Relaxed crystal structures

WB6O12 (R-3), relaxed in r2SCAN:
{"group": "R-3", "cell": {"a": 10.518, "c": 6.615}, "sites": [["W", "3a", 0, 0, 0], ["B", "18f", 0.2631, -0.0062, 0.2285], ["O", "18f", 0.2838, 0.9935, 0.4332], ["O", "18f", 0.1596, 0.0256, 0.1616]]}

Sc6WO12 (R-3), relaxed in r2SCAN:
{"group": "R-3", "cell": {"a": 6.126, "c": 25.768}, "sites": [["W", "3a", 0, 0, 0], ["Sc", "18f", 0.3279, -0.0014, 0.1138], ["O", "18f", 0.3435, 0.3395, 0.13], ["O", "18f", 0.2523, -0.0043, 0.0431]]}

WSi12As6 (P-1), relaxed in r2SCAN:
{"group": "P-1", "cell": {"a": 6.477, "b": 6.498, "c": 11.594, "alpha": 88.85, "beta": 75.61, "gamma": 61.23}, "sites": [["W", "1a", 0, 0, 0], ["Si", "2i", 0.0189, 0.8233, 0.4681], ["Si", "2i", 0.1587, 0.7525, 0.2573], ["Si", "2i", 0.1805, 0.5751, 0.7524], ["Si", "2i", 0.3122, 0.5083, 0.5392], ["Si", "2i", 0.3582, 0.1567, 0.4613], ["Si", "2i", 0.4954, 0.0959, 0.248], ["As", "2i", 0.1254, 0.247, 0.839], ["As", "2i", 0.1904, 0.0695, 0.1642], ["As", "2i", 0.4179, 0.6302, 0.8613]]}

B6TeO12 (R-3), relaxed in r2SCAN:
{"group": "R-3", "cell": {"a": 10.765, "c": 5.766}, "sites": [["Te", "3a", 0, 0, 0], ["B", "18f", 0.2506, 1.0138, 0.2693], ["O", "18f", 0.3133, 1.062, 0.4796], ["O", "18f", 0.1636, 0.0663, 0.1972]]}

B6TeO12 (R-3), relaxed in HSE06:
{"group": "R-3", "cell": {"a": 11.089, "c": 5.608}, "sites": [["Te", "3a", 0, 0, 0], ["B", "18f", 0.248, 0.012, 0.2624], ["O", "18f", 0.3191, 0.0672, 0.4673], ["O", "18f", 0.1564, 0.056, 0.2022]]}

Sc6TeO12 (R-3), relaxed in r2SCAN:
{"group": "R-3", "cell": {"a": 6.128, "c": 25.76}, "sites": [["Te", "3a", 0, 0, 0], ["Sc", "18f", 0.3277, -0.0014, 0.114], ["O", "18f", 0.3441, 0.3399, 0.1305], ["O", "18f", 0.2521, -0.004, 0.0434]]}

WSi12As6 (R-3), relaxed in r2SCAN:
{"group": "R-3", "cell": {"a": 6.505, "c": 33.872}, "sites": [["W", "3a", 0, 0, 0], ["Si", "18f", 0.2879, -0.0002, 0.0499], ["As", "18f", 0.3529, 0.3518, 0.0832], ["Si", "18f", 0.3398, 0.3376, 0.1549]]}

CrSi12As6 (R-3), relaxed in r2SCAN:
{"group": "R-3", "cell": {"a": 6.499, "c": 34.262}, "sites": [["Cr", "3a", 0, 0, 0], ["Si", "18f", 0.3189, 0.0002, 0.0507], ["As", "18f", 0.3394, 0.3395, 0.0841], ["Si", "18f", 0.3346, 0.334, 0.1551]]}

CrSi12As6 (R-3), no spin, relaxed in r2SCAN:
{"group": "R-3", "cell": {"a": 6.519, "c": 33.37}, "sites": [["Cr", "3a", 0, 0, 0], ["Si", "18f", 0.2712, -0.0003, 0.049], ["As", "18f", 0.3585, 0.3574, 0.0826], ["Si", "18f", 0.3388, 0.337, 0.1548]]}
